Relaxed structures from a DFT study of a vacancy of Ge next to interstitial F in SiGe (F-43m); an ordered alloy

They can include metastable forms, forms that only their symmetry keeps from distorting, and reference structures, such as a clean host or a free molecule. Many lattices were held, and may come from another functional. Learned potentials proposed many of the starting structures, and made any amorphous part.

A supercell with the defect (1 F, 107 Ge and 108 Si atoms, charge -1, net moment 2 μB), relaxed in HSE06:
216
Lattice="-0.0001 0 -16.6403 16.6402 0 0.0001 0 -16.6402 0" pbc="T T T"
Ge 13.813 -13.814 -16.615
Ge 11.074 -11.074 -16.636
Si 16.441 -16.444 -16.455
Si 6.924 -15.261 -15.263
Si 4.147 -12.497 -15.266
Si 9.692 -12.472 -15.254
Si 1.385 -9.702 -15.256
Si 6.922 -9.703 -15.259
Si 12.472 -9.692 -15.254
Si 4.152 -6.918 -15.264
Si 9.702 -6.923 -15.259
Si 15.261 -6.924 -15.263
Si 6.918 -4.153 -15.263
Si 1.419 -4.099 -15.335
Si 12.496 -4.148 -15.266
Si 4.102 -1.418 -15.333
Si 9.702 -1.386 -15.256
Si 1.346 -15.206 -15.209
Si 12.454 -15.237 -15.241
Si 15.237 -12.455 -15.241
Si 15.203 -1.346 -15.206
Ge 5.54 -13.872 -13.875
Ge 11.07 -13.853 -13.855
Ge 2.77 -11.097 -13.876
Ge 8.305 -11.086 -13.867
Ge 13.853 -11.071 -13.855
Ge -0.001 -8.312 -13.869
Ge 5.534 -8.31 -13.877
Ge 11.086 -8.306 -13.867
Ge 2.755 -5.514 -13.9
Ge 8.31 -5.535 -13.876
Ge 13.872 -5.54 -13.875
Ge 0.013 -2.761 -13.899
Ge 5.514 -2.756 -13.9
Ge 11.097 -2.77 -13.876
Ge 2.761 -0.013 -13.899
Ge 8.312 0.001 -13.869
Ge 13.822 -16.613 -13.825
Ge 16.613 -13.825 -13.827
Si 4.147 -15.265 -12.501
Si 9.692 -15.252 -12.474
Si 15.239 -15.239 -12.457
Si 1.383 -12.459 -12.462
Si 6.923 -12.481 -12.484
Si 12.472 -12.472 -12.474
Si 4.156 -9.706 -12.489
Si 9.701 -9.702 -12.482
Si 15.252 -9.693 -12.474
Si 1.389 -6.917 -12.497
Si 6.928 -6.929 -12.489
Si 12.48 -6.923 -12.484
Si 4.152 -4.152 -12.5
Si 9.706 -4.156 -12.489
Si 15.265 -4.147 -12.501
Si 1.381 -1.381 -12.489
Si 6.917 -1.389 -12.497
Si 12.457 -1.384 -12.461
Ge 11.079 -16.633 -11.079
Ge 16.638 -16.638 -11.092
Ge 2.769 -13.874 -11.102
Ge 8.306 -13.864 -11.089
Ge 13.854 -13.854 -11.073
Ge 5.539 -11.093 -11.097
Ge 11.086 -11.086 -11.089
Ge 16.633 -11.079 -11.079
Ge 2.768 -8.315 -11.109
Ge 8.315 -8.315 -11.098
Ge 13.864 -8.307 -11.09
Ge 0 -5.538 -11.104
Ge 5.539 -5.54 -11.111
Ge 11.093 -5.539 -11.096
Ge 2.77 -2.77 -11.103
Ge 8.315 -2.768 -11.109
Ge 13.874 -2.77 -11.102
Ge 5.538 -0.001 -11.104
Si 1.386 -15.255 -9.704
Si 6.923 -15.257 -9.706
Si 12.475 -15.253 -9.693
Si 4.156 -12.487 -9.711
Si 9.702 -12.48 -9.704
Si 15.253 -12.475 -9.693
Si 1.388 -9.703 -9.706
Si 6.931 -9.708 -9.711
Si 12.48 -9.703 -9.704
Si 4.16 -6.935 -9.721
Si 9.707 -6.931 -9.711
Si 15.256 -6.924 -9.707
Si 1.387 -4.158 -9.711
Si 6.935 -4.16 -9.721
Si 12.486 -4.156 -9.711
Si 4.157 -1.387 -9.711
Si 9.702 -1.388 -9.706
Si 15.255 -1.387 -9.704
Ge 0 -13.871 -8.311
Ge 5.535 -13.873 -8.315
Ge 11.088 -13.865 -8.31
Ge 2.769 -11.105 -8.32
Ge 8.316 -11.094 -8.319
Ge 13.865 -11.088 -8.31
Ge 0.001 -8.322 -8.323
Ge 5.544 -8.322 -8.326
Ge 11.094 -8.316 -8.319
Ge 2.776 -5.552 -8.333
Ge 8.321 -5.544 -8.326
Ge 13.872 -5.536 -8.315
Ge 0.004 -2.772 -8.316
Ge 5.552 -2.777 -8.333
Ge 11.104 -2.769 -8.321
Ge 2.771 -0.005 -8.316
Ge 8.321 -0.001 -8.323
Ge 13.871 0 -8.311
Si 4.154 -15.26 -6.921
Si 9.705 -15.257 -6.927
Si 15.265 -15.265 -6.92
Si 1.39 -12.494 -6.921
Si 6.93 -12.485 -6.933
Si 12.482 -12.483 -6.926
Si 4.16 -9.717 -6.94
Si 9.708 -9.708 -6.934
Si 15.257 -9.705 -6.927
Si 1.391 -6.941 -6.945
Si 6.936 -6.937 -6.94
Si 12.485 -6.93 -6.933
Si 4.167 -4.167 -6.948
Si 9.716 -4.16 -6.94
Si 15.26 -4.154 -6.921
Si 1.392 -1.392 -6.922
Si 6.94 -1.391 -6.944
Si 12.493 -1.39 -6.922
Ge 2.776 -8.33 -5.556
Ge 0.014 -5.555 -5.557
Ge 5.552 -5.552 -5.556
Ge 2.791 -2.791 -5.555
Ge 8.33 -2.776 -5.556
Ge 5.555 -0.015 -5.557
Ge 2.758 -13.896 -5.516
Ge 8.313 -13.872 -5.541
Ge 13.874 -13.874 -5.542
Ge 0.001 -11.103 -5.541
Ge 5.541 -11.105 -5.545
Ge 11.095 -11.095 -5.544
Ge 8.322 -8.322 -5.548
Ge 13.872 -8.313 -5.541
Ge 11.104 -5.541 -5.545
Ge 13.894 -2.759 -5.518
Ge 0.01 -0.01 -5.521
Ge 11.102 -0.001 -5.542
Si 6.922 -15.26 -4.157
Si 4.154 -12.495 -4.156
Si 9.708 -12.486 -4.16
Si 1.387 -9.709 -4.161
Si 6.935 -9.716 -4.163
Si 12.486 -9.708 -4.16
Si 4.167 -6.946 -4.171
Si 9.715 -6.935 -4.163
Si 15.26 -6.922 -4.157
Si 1.397 -4.172 -4.172
Si 6.947 -4.167 -4.171
Si 12.494 -4.154 -4.156
Si 4.171 -1.396 -4.171
Si 9.708 -1.387 -4.161
Si 1.422 -15.328 -4.099
Si 12.498 -15.265 -4.149
Si 15.265 -12.499 -4.149
Si 15.325 -1.42 -4.102
Ge 0.013 -13.897 -2.76
Ge 5.521 -13.891 -2.762
Ge 11.098 -13.873 -2.773
Ge 2.77 -11.099 -2.773
Ge 8.318 -11.102 -2.773
Ge 13.874 -11.098 -2.773
Ge 0.004 -8.316 -2.774
Ge 5.552 -8.329 -2.779
Ge 11.102 -8.318 -2.774
Ge 2.792 -5.555 -2.793
Ge 8.328 -5.552 -2.779
Ge 13.89 -5.521 -2.762
Ge 5.555 -2.792 -2.794
Ge 11.098 -2.771 -2.773
Ge 8.316 -0.004 -2.774
Ge 13.895 -0.013 -2.76
Ge 0.168 -2.736 -2.717
Ge 2.732 -0.176 -2.709
Si 4.115 -15.317 -1.415
Si 9.703 -15.254 -1.388
Si 1.382 -12.484 -1.384
Si 6.921 -12.49 -1.391
Si 12.453 -12.453 -1.388
Si 4.157 -9.707 -1.389
Si 9.699 -9.699 -1.39
Si 15.254 -9.703 -1.388
Si 1.39 -6.921 -1.395
Si 6.937 -6.937 -1.394
Si 12.489 -6.922 -1.391
Si 4.165 -4.164 -1.4
Si 9.707 -4.157 -1.389
Si 15.315 -4.115 -1.414
Si 6.921 -1.391 -1.395
Si 12.483 -1.382 -1.384
Si 15.193 -15.194 -1.346
F 0.72 -0.733 -0.781
Ge 2.707 -2.703 -0.201
Ge 11.09 -16.637 0.001
Ge 2.76 -13.894 -0.015
Ge 8.312 -13.868 -0.001
Ge 5.538 -11.099 -0.003
Ge 16.637 -11.09 0.001
Ge 2.77 -8.314 -0.007
Ge 8.317 -8.317 -0.003
Ge 13.868 -8.312 -0.002
Ge 0.005 -5.527 -0.006
Ge 5.549 -5.549 -0.019
Ge 11.099 -5.538 -0.003
Ge 8.314 -2.77 -0.007
Ge 13.893 -2.76 -0.014
Ge 5.528 -0.005 -0.006

A supercell with the defect (1 F, 107 Ge and 108 Si atoms, charge -1), relaxed in HSE06:
216
Lattice="-0.0001 0 -16.6403 16.6402 0 0.0001 0 -16.6402 0" pbc="T T T"
Ge 2.777 -8.314 -16.636
Ge 8.326 -8.295 -16.612
Ge 5.56 -5.539 -16.616
Ge 11.086 -5.53 -16.617
Ge 16.636 -5.539 -16.628
Ge 2.781 -2.769 -16.624
Ge 8.326 -2.766 -16.627
Ge 13.843 -2.767 -16.622
Ge 5.556 0.001 -16.638
Si 1.387 -15.246 -15.279
Si 12.495 -15.237 -15.282
Si 4.165 -12.473 -15.261
Si 15.252 -12.467 -15.267
Si 9.704 -12.443 -15.292
Si 1.386 -9.697 -15.253
Si 12.473 -9.684 -15.256
Si 15.273 -1.383 -15.279
Si 6.94 -15.254 -15.244
Si 6.935 -9.697 -15.247
Si 4.163 -6.925 -15.244
Si 9.697 -6.874 -15.193
Si 15.245 -6.919 -15.243
Si 1.385 -4.153 -15.241
Si 6.945 -4.142 -15.222
Si 12.453 -4.14 -15.212
Si 4.168 -1.379 -15.242
Si 9.708 -1.374 -15.24
Ge 2.754 -16.636 -13.883
Ge 13.918 -16.608 -13.911
Ge 5.542 -13.864 -13.87
Ge 0.018 -13.845 -13.889
Ge 11.124 -13.796 -13.938
Ge 2.786 -11.075 -13.871
Ge 8.321 -11.09 -13.866
Ge 13.876 -11.064 -13.879
Ge 0.002 -8.3 -13.864
Ge 5.562 -8.297 -13.857
Ge 11.088 -8.296 -13.851
Ge 2.78 -5.534 -13.855
Ge 16.624 -2.772 -13.856
Ge 8.329 -16.633 -13.844
Ge 13.852 -5.535 -13.848
Ge 8.34 -5.436 -13.752
Ge 5.561 -2.753 -13.841
Ge 11.073 -2.732 -13.804
Si 9.755 -15.169 -12.565
Si 4.12 -15.235 -12.499
Si 15.286 -15.234 -12.5
Si 1.387 -12.455 -12.488
Si 6.94 -12.49 -12.481
Si 12.495 -12.452 -12.497
Si 4.174 -9.694 -12.477
Si 9.703 -9.697 -12.476
Si 15.247 -9.679 -12.478
Si 1.389 -6.921 -12.472
Si 6.945 -6.905 -12.457
Si 12.452 -6.897 -12.454
Si 4.169 -4.147 -12.466
Si 15.23 -4.146 -12.459
Si 1.383 -1.385 -12.483
Si 12.549 -1.34 -12.516
Si 6.935 -1.36 -12.425
Si 9.677 -3.973 -12.264
Si 11.293 -16.411 -11.323
Ge 0 -16.638 -11.096
Ge 5.489 -16.614 -11.119
Ge 2.754 -13.851 -11.099
Ge 8.329 -13.89 -11.101
Ge 13.918 -13.823 -11.126
Ge 0.006 -11.063 -11.1
Ge 5.556 -11.096 -11.095
Ge 11.092 -11.091 -11.097
Ge 2.783 -8.31 -11.088
Ge 8.326 -8.308 -11.078
Ge 13.85 -8.298 -11.085
Ge 5.549 -5.532 -11.071
Ge 16.625 -5.545 -11.087
Ge 2.762 -2.773 -11.087
Ge 13.833 -2.775 -11.053
Ge 11.095 -5.486 -11.037
Ge 8.252 -2.524 -10.768
F 10.252 -0.656 -10.436
Si 12.549 -15.218 -9.754
Si 1.383 -15.252 -9.709
Si 6.933 -15.307 -9.734
Si 4.168 -12.492 -9.715
Si 9.707 -12.494 -9.72
Si 15.274 -12.455 -9.711
Si 1.4 -9.703 -9.704
Si 6.937 -9.708 -9.705
Si 12.47 -9.701 -9.705
Si 4.162 -6.929 -9.692
Si 9.7 -6.91 -9.691
Si 15.25 -6.935 -9.694
Si 1.377 -4.164 -9.701
Si 4.152 -1.392 -9.702
Si 15.252 -1.385 -9.709
Si 6.909 -4.156 -9.637
Si 12.429 -4.102 -9.598
Ge 8.251 -0.324 -8.57
Ge 11.073 -13.929 -8.361
Ge 10.875 -2.65 -8.448
Ge 5.56 -13.892 -8.34
Ge 16.624 -13.878 -8.322
Ge 2.78 -11.111 -8.324
Ge 8.326 -11.107 -8.327
Ge 13.843 -11.112 -8.327
Ge 5.549 -8.326 -8.311
Ge 11.087 -8.308 -8.315
Ge 16.628 -8.342 -8.32
Ge 2.745 -5.569 -8.311
Ge 8.329 -5.538 -8.273
Ge 13.864 -5.533 -8.326
Ge 5.472 -2.818 -8.275
Ge 16.629 -2.779 -8.315
Ge 2.762 -0.006 -8.321
Ge 13.833 -0.041 -8.319
Si 9.676 -15.47 -7.122
Si 6.945 -12.512 -6.952
Si 12.453 -12.521 -6.954
Si 12.427 -1.497 -6.994
Si 4.169 -15.268 -6.946
Si 15.23 -15.276 -6.948
Si 1.385 -12.493 -6.94
Si 4.166 -9.724 -6.934
Si 9.705 -9.711 -6.936
Si 15.236 -9.726 -6.935
Si 1.369 -6.958 -6.924
Si 6.934 -6.941 -6.92
Si 12.482 -6.927 -6.93
Si 4.105 -4.195 -6.899
Si 9.777 -4.158 -6.937
Si 15.252 -4.171 -6.923
Si 6.909 -1.456 -6.938
Si 1.377 -1.393 -6.93
Ge 8.34 -13.982 -5.658
Ge 2.78 -13.88 -5.56
Ge 13.853 -13.886 -5.559
Ge 5.56 -11.118 -5.555
Ge 11.086 -11.117 -5.564
Ge 16.636 -11.106 -5.555
Ge 13.856 -8.328 -5.552
Ge 8.329 -2.821 -5.557
Ge 13.863 -2.768 -5.563
Ge 11.094 -0.057 -5.607
Ge 5.549 -0.023 -5.561
Ge 2.776 -8.338 -5.544
Ge 8.32 -8.332 -5.535
Ge 5.537 -5.561 -5.533
Ge 11.085 -5.568 -5.526
Ge 16.634 -5.558 -5.535
Ge 2.745 -2.783 -5.525
Ge 16.625 -0.007 -5.549
Si 1.389 -15.263 -4.173
Si 6.945 -15.277 -4.188
Si 12.452 -15.28 -4.197
Si 4.163 -12.49 -4.169
Si 9.697 -12.541 -4.22
Si 15.245 -12.491 -4.175
Si 1.382 -9.715 -4.162
Si 6.935 -9.722 -4.161
Si 12.47 -9.718 -4.168
Si 15.241 -6.939 -4.155
Si 6.934 -4.173 -4.154
Si 12.483 -4.164 -4.168
Si 4.162 -1.402 -4.164
Si 9.7 -1.403 -4.184
Si 15.249 -1.4 -4.16
Si 4.156 -6.946 -4.148
Si 9.709 -6.949 -4.145
Si 1.369 -4.17 -4.136
Ge 0.002 -13.87 -2.794
Ge 5.562 -13.877 -2.797
Ge 11.088 -13.883 -2.798
Ge 2.777 -11.098 -2.78
Ge 8.326 -11.123 -2.798
Ge 13.868 -11.095 -2.789
Ge 5.552 -8.33 -2.764
Ge 11.092 -8.327 -2.767
Ge 16.638 -8.32 -2.774
Ge 8.32 -5.559 -2.762
Ge 2.776 -5.55 -2.756
Ge 13.856 -5.543 -2.766
Ge 5.55 -2.783 -2.768
Ge 11.087 -2.779 -2.786
Ge 16.628 -2.774 -2.752
Ge 2.783 -0.006 -2.784
Ge 8.326 -0.016 -2.786
Ge 13.85 -0.008 -2.796
Si 4.174 -15.258 -1.4
Si 9.703 -15.258 -1.397
Si 15.247 -15.256 -1.415
Si 1.387 -12.482 -1.397
Si 6.935 -12.487 -1.396
Si 12.473 -12.478 -1.41
Si 4.159 -9.709 -1.385
Si 9.701 -9.701 -1.393
Si 15.25 -9.704 -1.39
Si 1.382 -6.932 -1.379
Si 6.935 -6.933 -1.372
Si 12.47 -6.926 -1.376
Si 4.166 -4.16 -1.37
Si 9.705 -4.157 -1.383
Si 15.236 -4.159 -1.368
Si 1.4 -1.39 -1.39
Si 6.937 -1.389 -1.386
Si 12.469 -1.389 -1.393
Ge 0.006 -16.634 -0.031
Ge 11.092 -16.637 -0.003
Ge 2.786 -13.863 -0.019
Ge 8.321 -13.869 -0.004
Ge 13.875 -13.855 -0.03
Ge 0.005 -11.085 -0.009
Ge 5.555 -11.089 -0.005
Ge 11.099 -11.07 -0.024
Ge 13.868 -8.306 0.001
